Relaxed structures from a DFT study of SiO adsorbed on Si-terminated CoSi2(111)

They can include metastable forms and reference structures, such as a clean host or a free molecule. Learned potentials proposed many of the starting structures, and made any amorphous part.

A slab (Co36OSi73), relaxed in rev-vdW-DF2 with the first 54 atoms held:
110
Lattice="11.3475 0 0 -5.6737 9.8272 0 0 0 25" pbc="T T F"
Si 0 2.184 6
Si 3.783 2.184 6
Si 7.565 2.184 6
Si -1.891 5.46 6
Si 1.891 5.46 6
Si 5.674 5.46 6
Si -3.782 8.735 6
Si 0 8.735 6
Si 3.783 8.735 6
Co 1.891 1.092 6.772
Co 5.674 1.092 6.772
Co 9.456 1.092 6.772
Co 0 4.368 6.772
Co 3.783 4.368 6.772
Co 7.565 4.368 6.772
Co -1.891 7.643 6.772
Co 1.891 7.643 6.772
Co 5.674 7.643 6.772
Si 0 0 7.544
Si 3.783 0 7.544
Si 7.565 0 7.544
Si -1.891 3.276 7.544
Si 1.891 3.276 7.544
Si 5.674 3.276 7.544
Si -3.783 6.552 7.544
Si 0 6.552 7.544
Si 3.783 6.552 7.544
Si 1.891 1.092 9.088
Si 5.674 1.092 9.088
Si 9.456 1.092 9.088
Si 0 4.368 9.088
Si 3.783 4.368 9.088
Si 7.565 4.368 9.088
Si -1.891 7.643 9.088
Si 1.891 7.643 9.088
Si 5.674 7.643 9.088
Co 0 0 9.861
Co 3.783 0 9.861
Co 7.565 0 9.861
Co -1.891 3.276 9.861
Co 1.891 3.276 9.861
Co 5.674 3.276 9.861
Co -3.783 6.552 9.861
Co 0 6.552 9.861
Co 3.783 6.552 9.861
Si 0 2.184 10.633
Si 3.783 2.184 10.633
Si 7.565 2.184 10.633
Si -1.891 5.46 10.633
Si 1.891 5.46 10.633
Si 5.674 5.46 10.633
Si -3.782 8.735 10.633
Si 0 8.735 10.633
Si 3.783 8.735 10.633
Si -1.861 3.259 12.192
Si 1.925 3.267 12.176
Si 5.721 3.263 12.195
Si -3.748 6.518 12.195
Si 0.038 6.531 12.195
Si 3.816 6.532 12.197
Si -5.649 9.803 12.176
Si -1.851 9.804 12.176
Si 1.928 9.805 12.195
Co 0.017 2.174 12.936
Co 3.831 2.182 12.928
Co 7.6 2.162 12.941
Co -1.855 5.441 12.941
Co 5.703 5.443 12.948
Co -3.757 8.695 12.928
Co 0.035 8.715 12.949
Co 1.923 5.444 12.958
Co 3.812 8.716 12.958
Si 1.925 1.073 13.568
Si 5.696 1.077 13.706
Si 9.481 1.076 13.722
Si 0.026 4.355 13.722
Si 3.808 4.353 13.728
Si 7.593 4.352 13.717
Si -1.867 7.632 13.706
Si 1.916 7.63 13.722
Si 5.699 7.63 13.728
Si 0.006 2.181 15.254
Si 3.811 2.163 15.26
Si 7.593 2.159 15.259
Si -1.855 5.448 15.259
Si 1.923 5.447 15.273
Si 5.697 5.447 15.266
Si -3.75 8.721 15.26
Si 0.041 8.712 15.274
Si 3.809 8.714 15.273
Co 1.905 1.085 15.806
Co 5.687 1.069 16.005
Co 9.493 1.075 16.036
Co 0.034 4.345 16.036
Co 3.807 4.342 16.04
Co 7.591 4.353 16.022
Co -1.865 7.644 16.005
Co 1.928 7.623 16.032
Co 5.708 7.636 16.04
Si 7.577 -0.001 16.695
Si -1.883 3.272 16.688
Si 1.921 3.254 16.749
Si 5.704 3.255 16.686
Si -3.749 6.536 16.686
Si 0.007 6.542 16.695
Si 3.817 6.532 16.704
Si -5.64 9.812 16.749
Si 3.781 0.001 16.788
Si 1.743 1.18 18.164
O 3.202 0.337 18.358

A slab (Co36OSi73), relaxed in rev-vdW-DF2 with the first 54 atoms held:
110
Lattice="11.3475 0 0 -5.6737 9.8272 0 0 0 25" pbc="T T F"
Si 0 2.184 6
Si 3.783 2.184 6
Si 7.565 2.184 6
Si -1.891 5.46 6
Si 1.891 5.46 6
Si 5.674 5.46 6
Si -3.782 8.735 6
Si 0 8.735 6
Si 3.783 8.735 6
Co 1.891 1.092 6.772
Co 5.674 1.092 6.772
Co 9.456 1.092 6.772
Co 0 4.368 6.772
Co 3.783 4.368 6.772
Co 7.565 4.368 6.772
Co -1.891 7.643 6.772
Co 1.891 7.643 6.772
Co 5.674 7.643 6.772
Si 0 0 7.544
Si 3.783 0 7.544
Si 7.565 0 7.544
Si -1.891 3.276 7.544
Si 1.891 3.276 7.544
Si 5.674 3.276 7.544
Si -3.783 6.552 7.544
Si 0 6.552 7.544
Si 3.783 6.552 7.544
Si 1.891 1.092 9.088
Si 5.674 1.092 9.088
Si 9.456 1.092 9.088
Si 0 4.368 9.088
Si 3.783 4.368 9.088
Si 7.565 4.368 9.088
Si -1.891 7.643 9.088
Si 1.891 7.643 9.088
Si 5.674 7.643 9.088
Co 0 0 9.861
Co 3.783 0 9.861
Co 7.565 0 9.861
Co -1.891 3.276 9.861
Co 1.891 3.276 9.861
Co 5.674 3.276 9.861
Co -3.783 6.552 9.861
Co 0 6.552 9.861
Co 3.783 6.552 9.861
Si 0 2.184 10.633
Si 3.783 2.184 10.633
Si 7.565 2.184 10.633
Si -1.891 5.46 10.633
Si 1.891 5.46 10.633
Si 5.674 5.46 10.633
Si -3.782 8.735 10.633
Si 0 8.735 10.633
Si 3.783 8.735 10.633
Si -1.861 3.255 12.187
Si 1.92 3.259 12.19
Si 5.697 3.261 12.194
Si -3.755 6.535 12.188
Si 0.033 6.536 12.187
Si 3.814 6.536 12.187
Si -5.644 9.808 12.187
Si -1.867 9.815 12.194
Si 1.926 9.807 12.195
Co 0.027 2.163 12.945
Co 3.805 2.171 12.946
Co 7.588 2.168 12.933
Co -1.859 5.441 12.928
Co 1.923 5.447 12.945
Co 5.698 5.444 12.941
Co -3.757 8.722 12.941
Co 0.025 8.723 12.933
Co 3.815 8.717 12.953
Si 1.909 1.075 13.726
Si 5.694 1.08 13.717
Si 9.475 1.081 13.708
Si 0.027 4.352 13.699
Si 3.806 4.361 13.726
Si 7.587 4.36 13.702
Si -1.873 7.628 13.702
Si 1.91 7.633 13.708
Si 5.699 7.628 13.72
Si 7.579 2.184 15.247
Si -1.83 5.424 15.223
Si 5.705 5.453 15.25
Si -3.761 8.711 15.25
Si 0.007 8.723 15.247
Si 0.017 2.175 15.255
Si 3.788 2.18 15.262
Si 1.908 5.449 15.255
Si 3.823 8.712 15.258
Co 1.903 1.063 16.04
Co 5.68 1.088 16.021
Co 9.459 1.079 16.008
Co 0.037 4.346 16.01
Co 3.813 4.372 16.04
Co 7.587 4.374 16.005
Co -1.886 7.621 16.005
Co 1.904 7.648 16.008
Co 5.705 7.625 16.032
Si 7.553 0.007 16.665
Si -0.014 0.065 16.745
Si -1.882 3.273 16.68
Si 1.918 3.26 16.7
Si 5.7 3.262 16.684
Si 0.007 6.545 16.68
Si 3.72 6.531 16.745
Si -1.867 9.811 16.685
Si -3.648 6.474 16.782
O 6.624 7.095 17.96
Si 5.18 7.93 18.313
